Relaxed structures from a DFT study of these cases:
- the reaction O-H* + butanal → O-(butanal·H)* on amorphous Al2O3 with 7.2 OH per nm²
- the reaction butanal → C4H7O* + H* (as an enolate) on amorphous Al2O3 with 7.2 OH per nm²
- the reaction butanal → butanal* (bound by its C and its O) on amorphous Al2O3 with 7.2 OH per nm²
- butanal adsorbed on amorphous Al2O3 with 7.2 OH per nm²

They can include metastable forms and reference structures, such as a clean host or a free molecule. Learned potentials proposed many of the starting structures, and made any amorphous part.

A slab (Al36H14O61), relaxed in r2SCAN+rVV10 with the first 52 atoms held:
111
Lattice="10.3634 0 0 -0.0736 10.699 0 0 0 32.5" pbc="T T F"
H 0.559 4.656 6
H 9.607 0.713 6.199
H 5.632 10.403 6.731
O 0.467 5.129 6.829
O 9.748 10.666 6.761
H 9.216 6.821 7.071
O 5.081 10.394 7.52
H 5.85 3.325 7.611
H 1.074 0.032 7.696
O 8.667 6.339 7.703
O 9.895 2.857 7.856
O 7.309 9.059 7.923
O 7.394 1.112 8.008
O 5.21 2.731 8.013
O 2.407 3.369 8.13
Al 9.449 4.684 8.081
Al 1.776 5.05 8.104
O 2.843 6.349 8.106
Al 8.641 10.293 8.097
O 1.708 0.529 8.281
Al 1.059 2.227 8.485
Al 5.694 1.061 8.626
O 7.882 4.029 8.639
O 9.609 8.793 8.656
Al 8.473 2.212 8.85
Al 5.698 9.097 8.78
Al 8.071 7.672 8.858
O 3.776 9.044 9.201
Al 3.864 3.176 9.336
O 0.419 4.942 9.326
O 9.387 0.712 9.424
Al 3.141 7.388 9.432
O 4.031 1.361 9.509
O 6.329 7.542 9.528
Al 2.936 10.63 9.5
O 5.972 10.427 9.972
Al 6.879 4.149 10.114
O 0.801 2.328 10.245
O 5.134 4.168 10.174
Al 10.305 8.272 10.16
O 1.593 7.613 10.329
O 9.011 7.104 10.36
O 7.605 2.534 10.503
O 2.728 4.054 10.619
Al 0.226 0.58 10.739
O 4.096 6.629 10.674
Al 0.954 4.024 10.781
O 1.936 10.629 10.955
O 7.274 5.504 11.122
Al 5.875 6.843 11.183
O 9.971 9.604 11.252
Al 4.009 4.947 11.604
Al 5.877 10.121 11.641
Al 8.893 5.927 11.705
O 10.071 4.555 11.958
Al 8.005 1.817 12.093
Al 1.993 7.279 12.08
O 9.727 1.315 12.2
O 6.366 8.452 12.194
O 4.379 10.547 12.499
O 6.869 0.555 12.585
O 2.479 5.653 12.566
O 5.236 5.974 12.619
O 0.285 7.437 12.674
Al 2.546 10.401 12.687
O 4.491 3.604 12.811
Al 10.099 9.14 12.902
O 2.751 8.532 13.066
O 7.603 3.119 13.177
O 2.298 1.445 13.296
O 8.629 5.93 13.514
O 0.889 10.242 13.525
Al 0.371 1.227 13.716
Al 3.504 2.55 13.797
Al 6.012 3.341 13.812
Al 9.707 4.35 13.835
Al 7.072 8.514 13.872
Al 5.359 0.234 14.037
O 8.821 8.614 13.955
Al 2.261 5.396 14.297
Al 5.146 6.152 14.322
O 0.224 2.89 14.365
O 5.055 1.912 14.498
Al 9.959 7.053 14.458
O 0.563 5.527 14.555
H 1.613 3.338 14.828
O 2.577 3.714 14.803
O 6.501 7.151 14.803
O 6.615 9.987 14.792
O 9.408 0.844 14.929
O 6.04 4.726 14.934
O 3.502 6.551 14.883
Al 2.856 8.347 14.934
O 3.882 10.004 14.905
Al 7.658 5.632 15.101
O 0.997 8.055 15.178
O 8.652 4.158 15.356
Al 8.025 10.663 15.683
Al 9.241 2.509 15.779
O 8.862 6.762 15.944
H 3.903 10.073 15.876
H 0.863 8.343 16.09
O 7.599 1.603 16.29
H 8.566 7.606 16.346
O 3.044 8.593 16.689
O 8.415 9.421 16.833
H 7.055 1.848 17.038
O 10.131 2.418 17.255
H 3.122 7.841 17.274
H 0.133 3.208 17.649
H 8.954 9.656 17.59

A slab (Al36C4H22O62), relaxed in r2SCAN+rVV10 with the first 52 atoms held:
124
Lattice="10.3634 0 0 -0.0736 10.699 0 0 0 32.5" pbc="T T F"
H 0.559 4.656 6
H 9.607 0.713 6.198
H 5.632 10.403 6.731
O 0.467 5.129 6.828
O 9.748 10.666 6.761
H 9.216 6.821 7.071
O 5.081 10.394 7.52
H 5.85 3.325 7.611
H 1.074 0.032 7.696
O 8.667 6.339 7.703
O 9.895 2.857 7.856
O 7.309 9.059 7.923
O 7.394 1.112 8.008
O 5.21 2.731 8.013
O 2.407 3.369 8.13
Al 9.449 4.684 8.081
Al 1.776 5.05 8.104
O 2.843 6.349 8.106
Al 8.641 10.293 8.097
O 1.708 0.529 8.281
Al 1.059 2.227 8.485
Al 5.694 1.061 8.626
O 7.882 4.029 8.639
O 9.609 8.793 8.656
Al 8.473 2.212 8.85
Al 5.698 9.097 8.78
Al 8.071 7.672 8.858
O 3.776 9.044 9.201
Al 3.864 3.176 9.336
O 0.419 4.942 9.326
O 9.387 0.712 9.424
Al 3.141 7.388 9.432
O 4.031 1.361 9.509
O 6.329 7.542 9.528
Al 2.936 10.63 9.5
O 5.972 10.427 9.972
Al 6.879 4.149 10.114
O 0.801 2.328 10.245
O 5.134 4.168 10.174
Al 10.305 8.272 10.16
O 1.593 7.613 10.329
O 9.011 7.104 10.36
O 7.605 2.534 10.503
O 2.728 4.054 10.619
Al 0.226 0.58 10.739
O 4.096 6.629 10.674
Al 0.954 4.024 10.781
O 1.936 10.629 10.955
O 7.274 5.504 11.122
Al 5.875 6.843 11.183
O 9.971 9.604 11.252
Al 4.009 4.947 11.604
Al 5.874 10.1 11.629
Al 8.885 5.955 11.687
O 10.088 4.639 11.944
Al 8.052 1.743 12.106
Al 1.99 7.291 12.095
O 9.754 1.242 12.219
O 6.366 8.429 12.169
O 4.378 10.531 12.471
O 6.883 0.501 12.571
O 2.471 5.646 12.58
O 5.237 5.966 12.609
O 0.31 7.521 12.73
Al 2.546 10.41 12.681
O 4.518 3.596 12.784
Al 10.088 9.244 12.918
O 2.29 1.499 13.128
O 2.788 8.521 13.071
O 7.619 2.889 13.414
O 8.642 6.016 13.487
O 0.941 10.247 13.588
Al 3.485 2.54 13.72
Al 5.976 3.309 13.842
Al 9.772 4.509 13.823
Al 7.066 8.521 13.833
Al 0.485 1.255 13.88
Al 5.305 0.212 14.021
O 8.809 8.677 13.965
O 10.321 2.928 14.164
Al 2.272 5.393 14.312
Al 5.131 6.145 14.304
O 4.997 1.889 14.474
Al 9.986 7.155 14.474
O 0.59 5.6 14.615
O 9.261 0.798 14.826
O 2.712 3.738 14.835
O 6.479 7.165 14.776
O 6.518 9.933 14.777
O 6.035 4.73 14.912
O 3.51 6.544 14.882
Al 2.874 8.361 14.937
O 3.771 10.065 14.868
Al 7.637 5.734 15.068
Al 8.786 2.534 15.191
H 2.06 3.169 15.332
O 8.617 4.309 15.331
O 1.026 8.098 15.254
Al 7.916 10.649 15.64
O 1.424 1.578 15.688
H 3.66 10.355 15.793
O 8.852 6.856 15.934
O 7.365 1.626 16.059
H 1.034 8.066 16.221
H 8.55 7.702 16.329
H 1.468 10.335 16.338
H 0.326 2.239 16.533
C 1.864 0.652 16.555
H 6.683 1.927 16.663
O 3.092 8.468 16.71
H 4.781 2.503 16.836
O 9.797 2.579 16.881
O 8.293 9.494 16.877
H 9.895 3.523 17.055
H 3.517 7.733 17.148
H 8.962 9.718 17.526
C 2.609 0.895 17.645
H 2.499 3.03 17.59
C 4.559 2.493 17.906
C 3.059 2.244 18.109
H 2.885 0.028 18.237
H 4.869 3.45 18.33
H 5.143 1.701 18.385
H 2.826 2.354 19.173

A slab (Al36C4H22O62), relaxed in r2SCAN+rVV10 with the first 52 atoms held:
124
Lattice="10.3634 0 0 -0.0736 10.699 0 0 0 32.5" pbc="T T F"
H 0.559 4.656 6
H 9.607 0.713 6.198
H 5.632 10.403 6.731
O 0.467 5.129 6.828
O 9.748 10.666 6.761
H 9.216 6.821 7.071
O 5.081 10.394 7.52
H 5.85 3.325 7.611
H 1.074 0.032 7.696
O 8.667 6.339 7.703
O 9.895 2.857 7.856
O 7.309 9.059 7.923
O 7.394 1.112 8.008
O 5.21 2.731 8.013
O 2.407 3.369 8.13
Al 9.449 4.684 8.081
Al 1.776 5.05 8.104
O 2.843 6.349 8.106
Al 8.641 10.293 8.097
O 1.708 0.529 8.281
Al 1.059 2.227 8.485
Al 5.694 1.061 8.626
O 7.882 4.029 8.639
O 9.609 8.793 8.656
Al 8.473 2.212 8.85
Al 5.698 9.097 8.78
Al 8.071 7.672 8.858
O 3.776 9.044 9.201
Al 3.864 3.176 9.336
O 0.419 4.942 9.326
O 9.387 0.712 9.424
Al 3.141 7.388 9.432
O 4.031 1.361 9.509
O 6.329 7.542 9.528
Al 2.936 10.63 9.5
O 5.972 10.427 9.972
Al 6.879 4.149 10.114
O 0.801 2.328 10.245
O 5.134 4.168 10.174
Al 10.305 8.272 10.16
O 1.593 7.613 10.329
O 9.011 7.104 10.36
O 7.605 2.534 10.503
O 2.728 4.054 10.619
Al 0.226 0.58 10.739
O 4.096 6.629 10.674
Al 0.954 4.024 10.781
O 1.936 10.629 10.955
O 7.274 5.504 11.122
Al 5.875 6.843 11.183
O 9.971 9.604 11.252
Al 4.009 4.947 11.604
Al 5.888 10.122 11.64
Al 8.894 5.94 11.707
O 10.062 4.552 11.962
Al 8.01 1.819 12.09
Al 1.979 7.263 12.086
O 9.741 1.337 12.198
O 6.372 8.446 12.186
O 4.383 10.534 12.482
O 6.89 0.551 12.574
O 2.466 5.641 12.565
O 5.233 5.97 12.623
O 0.255 7.415 12.666
Al 2.55 10.385 12.697
O 4.501 3.573 12.775
Al 10.09 9.117 12.896
O 2.723 8.524 13.068
O 7.622 3.118 13.191
O 2.291 1.43 13.306
O 8.614 5.924 13.521
O 0.87 10.223 13.533
Al 0.391 1.205 13.689
Al 3.478 2.583 13.822
Al 6 3.333 13.783
Al 9.689 4.385 13.818
Al 7.052 8.501 13.866
Al 5.314 0.232 14.036
O 8.805 8.622 13.965
O 0.287 2.912 14.347
Al 2.267 5.351 14.31
Al 5.119 6.144 14.329
O 5.055 1.912 14.495
Al 9.963 7.064 14.5
O 0.554 5.538 14.559
H 1.255 3.246 14.66
O 2.588 3.722 14.793
O 6.485 7.141 14.801
O 6.581 9.981 14.774
O 9.363 0.902 14.871
O 6.04 4.712 14.921
O 3.476 6.562 14.87
O 3.829 10.033 14.867
Al 2.825 8.333 14.956
Al 7.635 5.623 15.09
O 0.959 8.093 15.228
O 8.671 4.141 15.362
Al 8.005 10.653 15.617
Al 9.173 2.491 15.797
H 3.773 10.124 15.838
H 0.706 8.768 15.895
O 8.824 6.747 15.956
O 7.6 1.574 16.322
H 8.487 7.599 16.3
O 3.152 8.641 16.671
O 8.417 9.423 16.773
H 6.939 1.814 16.97
O 10.201 2.249 17.177
H 0.298 0.254 17.253
O 0.261 9.976 17.275
H 2.614 8.245 17.354
H 0.42 2.934 17.502
C 9.393 9.48 17.78
H 9.617 8.447 18.073
H 8.985 0.645 18.691
H 6.796 10.06 18.716
H 7.606 7.738 19.04
C 8.918 10.287 18.978
C 7.544 9.865 19.49
H 9.668 10.178 19.769
C 7.463 8.398 19.898
H 6.489 8.164 20.33
H 7.282 10.497 20.344
H 8.228 8.152 20.64
